Relaxed structures: P4/mmm MnAl(201) on P6/mmm Li3N(10-10)

4 cells of MnAl(201) on 6 of Li3N(10-10), with [10-2] along [0001]; the film is strained by +1.8% and −2.9% in the plane and +0.7% along its normal. The learned potential PET-MAD placed the film on the substrate, for up to three pairs of terminations. DFT then relaxed up to 6 Å on each side of the interface, with the rest of the substrate held and the rest of the film rigid, and the same atoms of each slab alone.

The strained slab of P4/mmm MnAl(201) alone (36 Al and 36 Mn atoms), relaxed in r2SCAN+rVV10:
72
Lattice="0 7.7063 0 -10.8318 0 0 0 0 25.6" pbc="T T F"
Mn -10.664 3.597 7.32
Mn -7.956 3.597 7.32
Mn -5.248 3.597 7.32
Mn -2.541 3.597 7.32
Al -9.31 1.359 7.852
Al -6.603 1.359 7.852
Al -3.895 1.359 7.852
Al -1.187 1.359 7.852
Mn -10.665 6.809 8.431
Mn -7.957 6.809 8.431
Mn -5.249 6.809 8.431
Mn -2.541 6.809 8.431
Al -9.31 4.701 9.279
Al -6.603 4.701 9.279
Al -3.895 4.701 9.279
Al -1.187 4.701 9.279
Mn -10.665 2.52 9.937
Mn -7.957 2.52 9.937
Mn -5.249 2.52 9.937
Mn -2.541 2.52 9.937
Al -9.311 0.333 10.464
Al -6.603 0.333 10.464
Al -3.895 0.333 10.464
Al -1.187 0.333 10.464
Mn -10.665 5.884 11.184
Mn -7.957 5.884 11.184
Mn -5.249 5.884 11.184
Mn -2.541 5.884 11.184
Al -9.311 3.704 11.853
Al -6.603 3.704 11.853
Al -3.895 3.704 11.853
Al -1.187 3.704 11.853
Mn -10.665 1.495 12.465
Mn -7.957 1.495 12.465
Mn -5.249 1.495 12.465
Mn -2.541 1.495 12.465
Al -9.31 7.062 13.126
Al -6.603 7.062 13.126
Al -3.895 7.062 13.126
Al -1.187 7.062 13.126
Mn -10.665 4.874 13.779
Mn -7.957 4.874 13.779
Mn -5.249 4.874 13.779
Mn -2.541 4.874 13.779
Al -9.31 2.686 14.432
Al -6.603 2.686 14.432
Al -3.895 2.686 14.432
Al -1.187 2.686 14.432
Mn -10.665 0.498 15.085
Mn -7.957 0.498 15.085
Mn -5.249 0.498 15.085
Mn -2.541 0.498 15.085
Al -9.31 6.016 15.738
Al -6.603 6.016 15.738
Al -3.895 6.016 15.738
Al -1.187 6.016 15.738
Mn -10.665 3.828 16.39
Mn -7.957 3.828 16.39
Mn -5.249 3.828 16.39
Mn -2.541 3.828 16.39
Al -9.31 1.64 17.043
Al -6.603 1.64 17.043
Al -3.895 1.64 17.043
Al -1.187 1.64 17.043
Mn -10.665 7.158 17.696
Mn -7.957 7.158 17.696
Mn -5.249 7.158 17.696
Mn -2.541 7.158 17.696
Al -9.31 4.97 18.349
Al -6.603 4.97 18.349
Al -3.895 4.97 18.349
Al -1.187 4.97 18.349

The interface (36 Al, 144 Li, 36 Mn and 48 N atoms), relaxed in r2SCAN+rVV10:
264
Lattice="0 7.7063 0 -10.8318 0 0 0 0 50.4" pbc="T T F"
Li -10.829 1.922 7.222
Li -7.218 1.922 7.222
Li -3.608 1.922 7.222
Li -10.829 5.775 7.222
Li -7.218 5.775 7.222
Li -3.608 5.775 7.222
Li -9.023 -0.001 8.222
Li -5.412 -0.001 8.222
Li -1.801 -0.001 8.222
Li -9.023 3.852 8.222
Li -5.412 3.852 8.222
Li -1.801 3.852 8.222
N -9.027 1.925 8.275
N -5.417 1.925 8.275
N -1.806 1.925 8.275
N -9.027 5.778 8.275
N -5.417 5.778 8.275
N -1.806 5.778 8.275
Li -7.224 1.924 9.312
Li -3.614 1.924 9.312
Li -0.003 1.924 9.312
Li -7.224 5.777 9.312
Li -3.614 5.777 9.312
Li -0.003 5.777 9.312
Li -9.032 1.928 10.334
Li -5.422 1.928 10.334
Li -1.811 1.928 10.334
Li -9.032 5.781 10.334
Li -5.422 5.781 10.334
Li -1.811 5.781 10.334
Li -7.221 0.002 11.375
Li -3.61 0.002 11.375
Li 0.001 0.002 11.375
N -7.222 1.928 11.374
N -3.611 1.928 11.374
N 0 1.928 11.374
Li -7.221 3.855 11.375
Li -3.61 3.855 11.375
Li 0.001 3.855 11.375
N -7.222 5.781 11.374
N -3.611 5.781 11.374
N 0 5.781 11.374
Li -9.027 1.927 12.4
Li -5.416 1.927 12.4
Li -1.805 1.927 12.4
Li -9.027 5.78 12.4
Li -5.416 5.78 12.4
Li -1.805 5.78 12.4
Li -7.221 1.927 13.442
Li -3.611 1.927 13.442
Li 0 1.927 13.442
Li -7.221 5.78 13.442
Li -3.611 5.78 13.442
Li 0 5.78 13.442
Li -9.027 0 14.485
Li -5.416 0 14.485
Li -1.805 0 14.485
N -9.027 1.927 14.485
N -5.416 1.927 14.485
N -1.805 1.927 14.485
Li -9.027 3.853 14.485
Li -5.416 3.853 14.485
Li -1.805 3.853 14.485
N -9.027 5.78 14.485
N -5.416 5.78 14.485
N -1.805 5.78 14.485
Li -7.221 1.927 15.527
Li -3.611 1.927 15.527
Li 0 1.927 15.527
Li -7.221 5.78 15.527
Li -3.611 5.78 15.527
Li 0 5.78 15.527
Li -9.027 1.927 16.569
Li -5.416 1.927 16.569
Li -1.805 1.927 16.569
Li -9.027 5.78 16.569
Li -5.416 5.78 16.569
Li -1.805 5.78 16.569
Li -7.221 0 17.612
Li -3.611 0 17.612
Li 0 0 17.612
N -7.221 1.927 17.612
N -3.611 1.927 17.612
N 0 1.927 17.612
Li -7.221 3.853 17.612
Li -3.611 3.853 17.612
Li 0 3.853 17.612
N -7.221 5.78 17.612
N -3.611 5.78 17.612
N 0 5.78 17.612
Li -9.027 1.927 18.654
Li -5.416 1.927 18.654
Li -1.805 1.927 18.654
Li -9.027 5.78 18.654
Li -5.416 5.78 18.654
Li -1.805 5.78 18.654
Li -7.221 1.927 19.696
Li -3.611 1.927 19.696
Li 0 1.927 19.696
Li -7.221 5.78 19.696
Li -3.611 5.78 19.696
Li 0 5.78 19.696
Li -9.027 0 20.739
Li -5.416 0 20.739
Li -1.805 0 20.739
N -9.027 1.927 20.739
N -5.416 1.927 20.739
N -1.805 1.927 20.739
Li -9.027 3.853 20.739
Li -5.416 3.853 20.739
Li -1.805 3.853 20.739
N -9.027 5.78 20.739
N -5.416 5.78 20.739
N -1.805 5.78 20.739
Li -7.221 1.927 21.781
Li -3.611 1.927 21.781
Li 0 1.927 21.781
Li -7.221 5.78 21.781
Li -3.611 5.78 21.781
Li 0 5.78 21.781
Li -9.027 1.927 22.823
Li -5.416 1.927 22.823
Li -1.805 1.927 22.823
Li -9.027 5.78 22.823
Li -5.416 5.78 22.823
Li -1.805 5.78 22.823
Li -7.221 0 23.866
Li -3.611 0 23.866
Li 0 0 23.866
N -7.221 1.927 23.866
N -3.611 1.927 23.866
N 0 1.927 23.866
Li -7.221 3.853 23.866
Li -3.611 3.853 23.866
Li 0 3.853 23.866
N -7.221 5.78 23.866
N -3.611 5.78 23.866
N 0 5.78 23.866
Li -9.027 1.927 24.908
Li -5.416 1.927 24.908
Li -1.805 1.927 24.908
Li -9.027 5.78 24.908
Li -5.416 5.78 24.908
Li -1.805 5.78 24.908
Li -7.221 1.927 25.95
Li -3.611 1.927 25.95
Li 0 1.927 25.95
Li -7.221 5.78 25.95
Li -3.611 5.78 25.95
Li 0 5.78 25.95
N -1.805 1.939 26.931
N -9.021 1.959 26.935
N -5.421 1.959 26.935
Li -1.805 3.844 26.906
Li -1.806 7.694 26.914
Li -8.991 0.028 26.955
Li -5.451 0.028 26.956
Li -8.947 3.879 27.027
Li -5.494 3.879 27.028
N -1.805 5.743 27.038
N -9.004 5.809 27.047
N -5.438 5.808 27.048
Li -7.22 2.118 28.016
Li -10.776 2.17 27.989
Li -3.665 2.17 27.989
Li -10.731 5.564 28.096
Li -3.709 5.566 28.095
Li -7.221 5.92 28.088
Li -5.461 1.649 29.036
Li -8.98 1.651 29.036
Li -1.804 1.829 28.96
Li -3.533 7.636 29.116
Li -0.076 7.636 29.112
Li -1.804 5.458 29.257
Li -9.028 5.864 29.719
Li -5.413 5.864 29.717
N -3.601 1.657 29.894
N -0.009 1.656 29.892
N -7.22 1.928 29.958
N -3.479 6.022 30.158
N -0.13 6.024 30.157
Li -7.218 3.846 30.384
Li -10.817 3.513 30.474
Li -3.627 3.519 30.47
Li -1.804 7.17 30.746
N -7.22 5.829 30.78
Li -7.22 0.162 30.931
Li -1.81 1.903 31.141
Li -8.798 2.189 31.124
Li -5.639 2.187 31.123
Li -10.358 0.265 31.31
Li -4.082 0.263 31.315
Al -3.256 5.506 31.977
Al -0.351 5.507 31.976
Al -8.506 5.541 32.257
Al -5.933 5.541 32.256
Mn -9.915 3.543 33.147
Mn -4.523 3.542 33.147
Mn -1.804 3.627 33.12
Mn -7.22 3.403 33.159
Al -3.143 1.402 33.635
Al -0.463 1.403 33.633
Al -8.596 1.302 33.666
Al -5.843 1.302 33.666
Mn -1.803 6.82 33.967
Mn -9.927 6.819 34.113
Mn -4.513 6.819 34.113
Mn -7.219 6.839 34.264
Al -8.56 4.72 35.002
Al -5.878 4.718 35.001
Al -0.441 4.749 34.984
Al -3.166 4.751 34.984
Mn -9.932 2.529 35.646
Mn -4.506 2.529 35.646
Mn -1.804 2.556 35.639
Mn -7.22 2.498 35.651
Al -3.149 0.279 36.135
Al -0.458 0.279 36.135
Al -8.587 0.291 36.2
Al -5.852 0.292 36.2
Mn -9.924 5.866 36.909
Mn -7.219 5.86 36.917
Mn -4.516 5.866 36.908
Mn -1.803 5.872 36.903
Al -8.574 3.688 37.56
Al -5.865 3.687 37.559
Al -3.159 3.7 37.556
Al -0.448 3.699 37.555
Mn -9.927 1.508 38.187
Mn -7.22 1.508 38.187
Mn -4.511 1.508 38.187
Mn -1.804 1.508 38.187
Al -8.573 7.026 38.84
Al -5.865 7.026 38.84
Al -3.158 7.026 38.84
Al -0.45 7.026 38.84
Mn -9.927 4.838 39.493
Mn -7.22 4.838 39.493
Mn -4.511 4.838 39.493
Mn -1.804 4.838 39.493
Al -8.573 2.65 40.145
Al -5.865 2.65 40.145
Al -3.158 2.65 40.145
Al -0.45 2.65 40.145
Mn -9.927 0.462 40.798
Mn -7.22 0.462 40.798
Mn -4.511 0.462 40.798
Mn -1.804 0.462 40.798
Al -8.573 5.98 41.451
Al -5.865 5.98 41.451
Al -3.158 5.98 41.451
Al -0.45 5.98 41.451
Mn -9.927 3.792 42.104
Mn -7.22 3.792 42.104
Mn -4.511 3.792 42.104
Mn -1.804 3.792 42.104
Al -8.573 1.604 42.757
Al -5.865 1.604 42.757
Al -3.158 1.604 42.757
Al -0.45 1.604 42.757
Mn -9.927 7.122 43.409
Mn -7.22 7.122 43.409
Mn -4.511 7.122 43.409
Mn -1.804 7.122 43.409

The strained slab of P4/mmm MnAl(201) alone (36 Al and 36 Mn atoms), relaxed in r2SCAN+rVV10:
72
Lattice="0 7.7063 0 -10.8318 0 0 0 0 25.6" pbc="T T F"
Al -8.575 5.39 7.336
Al -5.867 5.39 7.336
Al -3.159 5.39 7.336
Al -0.451 5.39 7.336
Mn -9.929 3.188 7.938
Mn -7.221 3.188 7.938
Mn -4.513 3.188 7.938
Mn -1.806 3.188 7.938
Al -8.575 0.926 8.467
Al -5.867 0.926 8.467
Al -3.159 0.926 8.467
Al -0.452 0.926 8.467
Mn -9.929 6.529 9.228
Mn -7.221 6.529 9.228
Mn -4.513 6.529 9.228
Mn -1.806 6.529 9.228
Al -8.575 4.379 9.907
Al -5.867 4.379 9.907
Al -3.159 4.379 9.907
Al -0.452 4.379 9.907
Mn -9.929 2.169 10.536
Mn -7.221 2.169 10.536
Mn -4.513 2.169 10.536
Mn -1.806 2.169 10.536
Al -8.575 7.699 11.161
Al -5.867 7.699 11.161
Al -3.159 7.699 11.161
Al -0.452 7.699 11.161
Mn -9.929 5.531 11.856
Mn -7.221 5.531 11.856
Mn -4.513 5.531 11.856
Mn -1.806 5.531 11.856
Al -8.575 3.349 12.474
Al -5.867 3.349 12.474
Al -3.159 3.349 12.474
Al -0.452 3.349 12.474
Mn -9.929 1.192 13.126
Mn -7.221 1.192 13.126
Mn -4.513 1.192 13.126
Mn -1.806 1.192 13.126
Al -8.575 6.71 13.779
Al -5.867 6.71 13.779
Al -3.159 6.71 13.779
Al -0.452 6.71 13.779
Mn -9.929 4.522 14.432
Mn -7.221 4.522 14.432
Mn -4.513 4.522 14.432
Mn -1.806 4.522 14.432
Al -8.575 2.334 15.085
Al -5.867 2.334 15.085
Al -3.159 2.334 15.085
Al -0.452 2.334 15.085
Mn -9.929 0.146 15.738
Mn -7.221 0.146 15.738
Mn -4.513 0.146 15.738
Mn -1.806 0.146 15.738
Al -8.575 5.664 16.39
Al -5.867 5.664 16.39
Al -3.159 5.664 16.39
Al -0.452 5.664 16.39
Mn -9.929 3.476 17.043
Mn -7.221 3.476 17.043
Mn -4.513 3.476 17.043
Mn -1.806 3.476 17.043
Al -8.575 1.288 17.696
Al -5.867 1.288 17.696
Al -3.159 1.288 17.696
Al -0.452 1.288 17.696
Mn -9.929 6.806 18.349
Mn -7.221 6.806 18.349
Mn -4.513 6.806 18.349
Mn -1.806 6.806 18.349
